Relaxed structures: Cmcm ScGe2(010) on R-3m MgCN2(01-12)

6 cells of ScGe2(010) on 5 of MgCN2(01-12), with [201] along [4-3-11]; the film is strained by −1.7% and −4.8% in the plane and +3.2% along its normal. The learned potential PET-MAD placed the film on the substrate, for up to three pairs of terminations. DFT then relaxed up to 6 Å on each side of the interface, with the rest of the substrate held and the rest of the film rigid, and the same atoms of each slab alone.

The interface (35 C, 48 Ge, 35 Mg, 70 N and 24 Sc atoms), relaxed in r2SCAN+rVV10:
212
Lattice="-6.4857 5.0642 0 -3.2429 -10.1284 0 0 0 46.08" pbc="T T F"
N -4.866 -7.65 7.037
N -8.109 -2.586 7.037
N -4.866 -2.586 7.037
N -1.623 -2.585 7.037
N -4.866 2.479 7.037
C -4.864 -8.814 7.363
C -8.107 -3.75 7.363
C -4.864 -3.75 7.363
C -1.621 -3.75 7.363
C -4.864 1.314 7.363
Mg -6.487 -6.347 7.477
Mg -3.244 -6.347 7.477
Mg -6.487 -1.283 7.477
Mg -3.244 -1.283 7.477
Mg -6.487 3.781 7.477
N -8.108 -4.931 7.731
N -4.865 -4.931 7.731
N -1.622 -4.931 7.731
N -4.865 0.133 7.731
N -1.622 0.133 7.731
N -6.487 -6.572 9.609
N -3.244 -6.572 9.609
N -6.487 -1.508 9.609
N -3.244 -1.508 9.609
N -6.487 3.556 9.609
C -3.244 -7.718 10.023
Mg -8.108 -5.183 9.972
Mg -4.866 -5.183 9.972
C -6.487 -2.653 10.023
C -3.244 -2.653 10.023
Mg -8.108 -0.119 9.972
Mg -4.866 -0.119 9.972
Mg -1.623 -0.119 9.972
C -6.487 2.411 10.023
C -3.244 2.411 10.023
N -3.243 -8.866 10.435
N -6.486 -3.801 10.435
N -3.243 -3.801 10.435
N -6.486 1.263 10.435
N -3.243 1.263 10.435
N -8.107 -5.547 12.154
N -4.864 -5.547 12.154
N -8.107 -0.482 12.154
N -4.864 -0.482 12.154
N -1.621 -0.482 12.154
Mg -3.243 -9.217 12.607
C -4.864 -6.685 12.607
Mg -6.486 -4.153 12.607
Mg -3.243 -4.153 12.607
C -8.107 -1.621 12.607
C -4.864 -1.621 12.607
C -1.621 -1.621 12.607
Mg -6.486 0.911 12.607
Mg -3.243 0.911 12.607
C -4.864 3.443 12.607
N -4.864 -7.824 13.06
N -8.107 -2.76 13.06
N -4.864 -2.76 13.06
N -1.621 -2.76 13.06
N -4.864 2.304 13.06
N -3.243 -9.572 14.764
N -6.486 -4.508 14.764
N -3.243 -4.508 14.764
N -6.486 0.556 14.764
N -3.243 0.556 14.764
Mg -4.864 -8.179 15.217
C -6.486 -5.647 15.217
C -3.243 -5.647 15.217
Mg -8.107 -3.115 15.217
Mg -4.864 -3.115 15.217
Mg -1.621 -3.115 15.217
C -6.486 -0.583 15.217
C -3.243 -0.583 15.217
Mg -4.864 1.949 15.217
C -6.486 4.481 15.217
N -6.486 -6.786 15.67
N -3.243 -6.786 15.67
N -6.486 -1.721 15.67
N -3.243 -1.721 15.67
N -6.486 3.343 15.67
N -4.864 -8.534 17.373
N -8.107 -3.47 17.373
N -4.864 -3.47 17.373
N -1.621 -3.47 17.373
N -4.864 1.594 17.373
Mg -6.486 -7.141 17.826
Mg -3.243 -7.141 17.826
C -8.107 -4.609 17.826
C -4.864 -4.609 17.826
C -1.621 -4.609 17.826
Mg -6.486 -2.077 17.826
Mg -3.243 -2.077 17.826
C -4.864 0.455 17.826
C -1.621 0.456 17.826
Mg -6.486 2.988 17.826
N -8.107 -5.747 18.279
N -4.864 -5.747 18.279
N -8.107 -0.683 18.279
N -4.864 -0.683 18.279
N -1.621 -0.683 18.279
N -6.501 -7.508 20.009
N -3.236 -7.545 19.977
N -6.468 -2.431 20
N -3.21 -2.381 20.031
N -6.519 2.695 20.027
Mg -4.872 -6.088 20.419
C -3.221 -3.553 20.395
Mg -8.114 -1.061 20.421
Mg -4.834 -1.005 20.439
Mg -1.625 -0.981 20.383
C -6.499 1.525 20.386
C -3.27 -8.646 20.5
Mg -8.116 -6.107 20.528
C -6.497 -3.568 20.452
C -3.211 1.498 20.498
N -6.473 0.359 20.739
N -3.237 -4.715 20.757
N -6.521 -4.704 20.904
N -3.302 -9.757 21.029
N -3.174 0.373 20.984
N -4.766 -6.338 22.516
N -4.884 -1.199 22.583
N -8.121 -1.379 22.654
N -4.889 3.644 22.69
N -1.609 -3.516 22.915
Mg -6.574 0.083 22.86
Mg -3.218 -4.907 22.986
C -4.825 -2.364 22.975
C -4.969 -7.417 23.063
Mg -6.37 -5.02 23.094
C -8.041 -2.518 23.109
Mg -3.232 -9.912 23.188
C -1.568 -2.355 23.223
C -5.012 2.53 23.181
Mg -3.337 0.123 23.277
N -4.752 -3.506 23.381
N -5.153 -8.493 23.608
N -7.994 -3.657 23.564
N -1.547 -1.149 23.551
N -5.115 1.407 23.682
Sc -5.909 -7.866 25.824
Ge -5.167 -5.329 25.842
Sc -4.27 -2.833 25.774
Sc -7.586 -4.318 25.856
Sc -1.071 -1.068 25.912
Sc -5.821 0.772 25.903
Sc -2.666 -6.109 26.13
Ge -6.65 -1.806 26.301
Ge -1.822 -3.59 26.432
Ge -3.475 -0.25 26.438
Ge -3.5 -8.658 26.496
Ge -5.091 3.264 26.472
Ge -6.586 -6.007 27.938
Ge -3.514 -4.411 28.079
Ge -5.107 -1.032 28.124
Ge -8.285 -2.709 28.174
Ge -1.842 0.622 28.206
Ge -6.705 2.374 28.206
Sc -9.079 -5.243 28.937
Sc -2.681 -1.901 28.944
Sc -7.513 -0.157 28.943
Sc -4.25 1.545 28.926
Sc -4.284 -6.933 28.964
Sc -5.881 -3.556 28.976
Ge -3.451 -8.617 31.124
Ge -5.072 -5.24 31.124
Ge -1.829 -3.552 31.124
Ge -6.693 -1.864 31.124
Ge -3.451 -0.176 31.124
Ge -5.072 3.2 31.124
Ge -5.883 -7.768 31.189
Ge -2.64 -6.08 31.189
Ge -7.505 -4.392 31.189
Ge -4.262 -2.704 31.189
Ge -1.019 -1.016 31.189
Ge -5.883 0.672 31.189
Sc -6.692 -6.079 33.391
Sc -3.449 -4.391 33.391
Sc -8.314 -2.703 33.391
Sc -5.071 -1.015 33.391
Sc -1.828 0.673 33.391
Sc -6.692 2.361 33.391
Ge -4.261 -6.923 34.178
Ge -9.125 -5.235 34.178
Ge -5.882 -3.547 34.178
Ge -2.639 -1.859 34.178
Ge -7.503 -0.171 34.178
Ge -4.261 1.517 34.178
Ge -5.881 -7.768 35.857
Ge -2.638 -6.08 35.857
Ge -7.502 -4.392 35.857
Ge -4.26 -2.704 35.857
Ge -1.017 -1.016 35.857
Ge -5.881 0.672 35.857
Sc -3.45 -8.614 36.601
Sc -5.071 -5.238 36.601
Sc -1.828 -3.55 36.601
Sc -6.692 -1.862 36.601
Sc -3.45 -0.174 36.601
Sc -5.071 3.202 36.601
Ge -4.259 -6.919 38.907
Ge -6.693 -6.078 38.937
Ge -9.123 -5.231 38.907
Ge -3.45 -4.39 38.937
Ge -5.88 -3.543 38.907
Ge -8.314 -2.702 38.937
Ge -2.637 -1.855 38.907
Ge -5.071 -1.014 38.937
Ge -7.502 -0.166 38.907
Ge -1.828 0.674 38.937
Ge -4.259 1.522 38.907
Ge -6.693 2.362 38.937

The strained slab of Cmcm ScGe2(010) alone (48 Ge and 24 Sc atoms), relaxed in r2SCAN+rVV10:
72
Lattice="-6.4857 5.0642 0 -3.2429 -10.1284 0 0 0 26.88" pbc="T T F"
Sc -5.746 -7.828 6.984
Sc -2.51 -6.14 6.981
Sc -7.367 -4.454 6.977
Sc -4.122 -2.765 6.981
Sc -0.885 -1.077 6.984
Sc -5.747 0.615 6.976
Ge -6.558 -1.919 7.324
Ge -4.936 3.145 7.34
Ge -3.317 -8.676 7.371
Ge -4.935 -5.293 7.39
Ge -1.695 -3.611 7.384
Ge -3.314 -0.229 7.377
Ge -8.171 -2.757 9.148
Ge -6.567 -6.147 9.166
Ge -3.314 -4.451 9.185
Ge -4.946 -1.084 9.151
Ge -1.693 0.613 9.175
Ge -6.55 2.306 9.163
Sc -4.125 -6.984 9.922
Sc -8.989 -5.29 9.921
Sc -5.749 -3.615 9.921
Sc -2.505 -1.919 9.921
Sc -7.367 -0.226 9.921
Sc -4.127 1.449 9.921
Ge -3.315 -8.675 12.101
Ge -4.937 -5.298 12.101
Ge -1.694 -3.61 12.101
Ge -6.558 -1.922 12.101
Ge -3.315 -0.234 12.101
Ge -4.937 3.142 12.101
Ge -5.748 -7.826 12.165
Ge -2.505 -6.138 12.165
Ge -7.369 -4.45 12.165
Ge -4.127 -2.762 12.165
Ge -0.884 -1.074 12.165
Ge -5.748 0.614 12.165
Sc -6.557 -6.137 14.368
Sc -3.314 -4.449 14.368
Sc -8.178 -2.761 14.368
Sc -4.936 -1.073 14.368
Sc -1.693 0.615 14.368
Sc -6.557 2.303 14.368
Ge -4.125 -6.981 15.154
Ge -8.99 -5.293 15.154
Ge -5.747 -3.605 15.154
Ge -2.504 -1.917 15.154
Ge -7.368 -0.229 15.154
Ge -4.125 1.459 15.154
Ge -5.746 -7.826 16.833
Ge -2.503 -6.138 16.833
Ge -7.367 -4.45 16.833
Ge -4.124 -2.762 16.833
Ge -0.881 -1.074 16.833
Ge -5.746 0.614 16.833
Sc -3.314 -8.672 17.578
Sc -4.936 -5.296 17.578
Sc -1.693 -3.608 17.578
Sc -6.557 -1.92 17.578
Sc -3.314 -0.232 17.578
Sc -4.936 3.144 17.578
Ge -4.123 -6.977 19.884
Ge -6.557 -6.136 19.914
Ge -8.988 -5.289 19.884
Ge -3.314 -4.448 19.914
Ge -5.745 -3.601 19.884
Ge -8.179 -2.76 19.914
Ge -2.502 -1.912 19.884
Ge -4.936 -1.072 19.914
Ge -7.366 -0.224 19.884
Ge -1.693 0.616 19.914
Ge -4.123 1.464 19.884
Ge -6.557 2.304 19.914

The interface (35 C, 48 Ge, 35 Mg, 70 N and 24 Sc atoms), relaxed in r2SCAN+rVV10:
212
Lattice="-6.4857 5.0642 0 -3.2429 -10.1284 0 0 0 46.08" pbc="T T F"
N -4.866 -7.65 6.952
N -8.109 -2.586 6.952
N -4.866 -2.586 6.952
N -1.623 -2.585 6.952
N -4.866 2.479 6.952
C -4.864 -8.814 7.278
C -8.107 -3.75 7.278
C -4.864 -3.75 7.278
C -1.621 -3.75 7.278
C -4.864 1.314 7.278
Mg -6.487 -6.347 7.392
Mg -3.244 -6.347 7.392
Mg -6.487 -1.283 7.392
Mg -3.244 -1.283 7.392
Mg -6.487 3.781 7.392
N -8.108 -4.931 7.646
N -4.865 -4.931 7.646
N -1.622 -4.931 7.646
N -4.865 0.133 7.646
N -1.622 0.133 7.646
N -6.487 -6.572 9.524
N -3.244 -6.572 9.524
N -6.487 -1.508 9.524
N -3.244 -1.508 9.524
N -6.487 3.556 9.524
C -3.244 -7.718 9.938
Mg -8.108 -5.183 9.887
Mg -4.866 -5.183 9.887
C -6.487 -2.653 9.938
C -3.244 -2.653 9.938
Mg -8.108 -0.119 9.887
Mg -4.866 -0.119 9.887
Mg -1.623 -0.119 9.887
C -6.487 2.411 9.938
C -3.244 2.411 9.938
N -3.243 -8.866 10.35
N -6.486 -3.801 10.35
N -3.243 -3.801 10.35
N -6.486 1.263 10.35
N -3.243 1.263 10.35
N -8.107 -5.547 12.069
N -4.864 -5.547 12.069
N -8.107 -0.482 12.069
N -4.864 -0.482 12.069
N -1.621 -0.482 12.069
Mg -3.243 -9.217 12.522
C -4.864 -6.685 12.522
Mg -6.486 -4.153 12.522
Mg -3.243 -4.153 12.522
C -8.107 -1.621 12.522
C -4.864 -1.621 12.522
C -1.621 -1.621 12.522
Mg -6.486 0.911 12.522
Mg -3.243 0.911 12.522
C -4.864 3.443 12.522
N -4.864 -7.824 12.976
N -8.107 -2.76 12.976
N -4.864 -2.76 12.976
N -1.621 -2.76 12.976
N -4.864 2.304 12.976
N -3.243 -9.572 14.679
N -6.486 -4.508 14.679
N -3.243 -4.508 14.679
N -6.486 0.556 14.679
N -3.243 0.556 14.679
Mg -4.864 -8.179 15.132
C -6.486 -5.647 15.132
C -3.243 -5.647 15.132
Mg -8.107 -3.115 15.132
Mg -4.864 -3.115 15.132
Mg -1.621 -3.115 15.132
C -6.486 -0.583 15.132
C -3.243 -0.583 15.132
Mg -4.864 1.949 15.132
C -6.486 4.481 15.132
N -6.486 -6.786 15.585
N -3.243 -6.786 15.585
N -6.486 -1.721 15.585
N -3.243 -1.721 15.585
N -6.486 3.343 15.585
N -4.864 -8.534 17.288
N -8.107 -3.47 17.288
N -4.864 -3.47 17.288
N -1.621 -3.47 17.288
N -4.864 1.594 17.288
Mg -6.486 -7.141 17.741
Mg -3.243 -7.141 17.741
C -8.107 -4.609 17.741
C -4.864 -4.609 17.741
C -1.621 -4.609 17.741
Mg -6.486 -2.077 17.741
Mg -3.243 -2.077 17.741
C -4.864 0.455 17.741
C -1.621 0.456 17.741
Mg -6.486 2.988 17.741
N -8.107 -5.747 18.194
N -4.864 -5.747 18.194
N -8.107 -0.683 18.194
N -4.864 -0.683 18.194
N -1.621 -0.683 18.194
N -6.489 -7.49 19.913
N -3.241 -7.477 19.915
N -6.487 -2.439 19.926
N -3.239 -2.427 19.926
N -6.486 2.649 19.924
C -3.25 -8.62 20.346
Mg -4.87 -6.096 20.329
C -6.485 -3.586 20.349
C -3.251 -3.576 20.343
C -6.476 1.496 20.331
Mg -8.11 -6.098 20.368
Mg -8.101 -1.03 20.369
Mg -4.86 -1.041 20.365
Mg -1.619 -1.03 20.359
C -3.235 1.498 20.353
N -6.468 0.346 20.74
N -3.263 -9.761 20.781
N -6.482 -4.732 20.773
N -3.262 -4.724 20.761
N -3.221 0.36 20.797
N -4.87 -6.517 22.558
N -8.101 -1.267 22.6
N -4.875 -1.343 22.592
N -1.603 -1.264 22.573
N -4.863 3.745 22.596
Mg -9.699 -5.015 22.912
Mg -6.546 -4.96 22.945
Mg -3.206 -4.953 22.917
C -8.136 -2.459 22.924
C -4.882 -2.532 22.917
C -1.589 -2.455 22.903
Mg -3.269 0.013 22.933
Mg -6.466 0.095 22.902
C -4.838 2.558 22.936
C -4.876 -7.591 23.099
N -4.882 -3.704 23.23
N -8.173 -3.629 23.222
N -1.585 -3.621 23.218
N -4.811 1.392 23.255
N -4.878 -8.713 23.658
Ge -4.855 -8.62 25.689
Ge -4.018 -6.085 25.939
Ge -2.466 -1.171 25.907
Ge -6.568 -5.328 26.047
Ge -3.243 -3.613 26.051
Ge -6.492 3.147 26.227
Ge -4.974 -0.331 26.315
Ge -8.977 -4.495 26.422
Ge -5.805 -2.758 26.373
Ge -7.284 0.55 26.407
Ge -4.114 2.339 26.376
Ge -8.129 -1.886 26.47
Sc -4.905 -4.523 28.397
Sc -3.301 0.539 28.412
Sc -1.641 -2.749 28.464
Sc -3.243 -7.81 28.562
Sc -8.135 -6.138 28.557
Sc -6.511 -1.092 28.691
Ge -5.707 -7.034 29.279
Ge -2.475 -5.279 29.298
Ge -7.307 -3.635 29.31
Ge -4.071 -1.981 29.297
Ge -0.852 -0.223 29.286
Ge -5.698 1.449 29.299
Ge -4.081 -6.16 30.979
Ge -8.946 -4.472 30.979
Ge -5.703 -2.784 30.979
Ge -2.46 -1.096 30.979
Ge -7.324 0.592 30.979
Ge -4.081 2.28 30.979
Sc -4.892 -8.693 31.765
Sc -6.513 -5.317 31.765
Sc -3.27 -3.629 31.765
Sc -8.134 -1.941 31.765
Sc -4.892 -0.253 31.765
Sc -6.513 3.124 31.765
Ge -3.273 -7.847 34.033
Ge -5.704 -7.007 33.968
Ge -8.137 -6.159 34.033
Ge -2.462 -5.319 33.968
Ge -4.894 -4.471 34.033
Ge -7.326 -3.631 33.968
Ge -1.651 -2.783 34.033
Ge -4.083 -1.943 33.968
Ge -6.516 -1.095 34.033
Ge -0.84 -0.255 33.968
Ge -3.273 0.593 34.033
Ge -5.704 1.433 33.968
Sc -4.085 -6.162 36.205
Sc -8.949 -4.474 36.205
Sc -5.706 -2.786 36.205
Sc -2.463 -1.098 36.205
Sc -7.327 0.59 36.205
Sc -4.085 2.278 36.205
Ge -4.896 -8.693 37.037
Ge -6.517 -5.317 37.037
Ge -3.274 -3.629 37.037
Ge -8.139 -1.941 37.037
Ge -4.896 -0.253 37.037
Ge -6.517 3.124 37.037
Ge -3.274 -7.849 38.827
Ge -8.139 -6.161 38.827
Ge -4.896 -4.473 38.827
Ge -1.653 -2.785 38.827
Ge -6.517 -1.097 38.827
Ge -3.274 0.591 38.827
Sc -5.707 -7.004 39.148
Sc -2.464 -5.316 39.148
Sc -7.328 -3.628 39.148
Sc -4.085 -1.94 39.148
Sc -0.842 -0.252 39.148
Sc -5.707 1.436 39.148

The strained slab of Cmcm ScGe2(010) alone (48 Ge and 24 Sc atoms), relaxed in r2SCAN+rVV10:
72
Lattice="-6.4857 5.0642 0 -3.2429 -10.1284 0 0 0 26.88" pbc="T T F"
Ge -4.893 -8.737 6.938
Ge -6.513 -5.36 6.936
Ge -3.272 -3.673 6.932
Ge -8.135 -1.984 6.933
Ge -4.892 -0.296 6.941
Ge -6.513 3.079 6.926
Ge -4.08 -6.205 6.966
Ge -8.945 -4.517 6.965
Ge -5.701 -2.829 6.969
Ge -2.46 -1.14 6.969
Ge -7.323 0.547 6.964
Ge -4.08 2.235 6.968
Sc -3.27 -7.894 9.271
Sc -8.135 -6.206 9.271
Sc -4.891 -4.518 9.272
Sc -1.649 -2.83 9.27
Sc -6.513 -1.142 9.272
Sc -3.27 0.547 9.274
Ge -5.702 -7.05 10.055
Ge -2.459 -5.362 10.055
Ge -7.324 -3.674 10.055
Ge -4.081 -1.987 10.055
Ge -0.838 -0.298 10.055
Ge -5.703 1.39 10.055
Ge -4.08 -6.205 11.734
Ge -8.945 -4.517 11.734
Ge -5.702 -2.829 11.734
Ge -2.459 -1.141 11.734
Ge -7.323 0.547 11.734
Ge -4.08 2.235 11.734
Sc -4.891 -8.738 12.52
Sc -6.512 -5.362 12.52
Sc -3.269 -3.674 12.52
Sc -8.133 -1.986 12.52
Sc -4.891 -0.298 12.52
Sc -6.512 3.078 12.52
Ge -5.704 -7.053 14.722
Ge -2.461 -5.365 14.722
Ge -7.325 -3.677 14.722
Ge -4.082 -1.988 14.722
Ge -0.839 -0.3 14.722
Ge -5.704 1.388 14.722
Ge -3.272 -7.893 14.787
Ge -8.136 -6.205 14.787
Ge -4.893 -4.516 14.787
Ge -1.651 -2.828 14.787
Ge -6.515 -1.14 14.787
Ge -3.272 0.548 14.787
Sc -4.083 -6.208 16.959
Sc -8.948 -4.52 16.959
Sc -5.705 -2.832 16.959
Sc -2.462 -1.144 16.959
Sc -7.326 0.544 16.959
Sc -4.083 2.232 16.959
Ge -4.895 -8.738 17.791
Ge -6.516 -5.362 17.791
Ge -3.273 -3.674 17.791
Ge -8.138 -1.986 17.791
Ge -4.895 -0.298 17.791
Ge -6.516 3.078 17.791
Ge -3.273 -7.894 19.581
Ge -8.138 -6.206 19.581
Ge -4.895 -4.518 19.581
Ge -1.652 -2.83 19.581
Ge -6.516 -1.142 19.581
Ge -3.273 0.546 19.581
Sc -5.706 -7.05 19.903
Sc -2.463 -5.362 19.903
Sc -7.327 -3.674 19.903
Sc -4.084 -1.986 19.903
Sc -0.841 -0.298 19.903
Sc -5.706 1.39 19.903
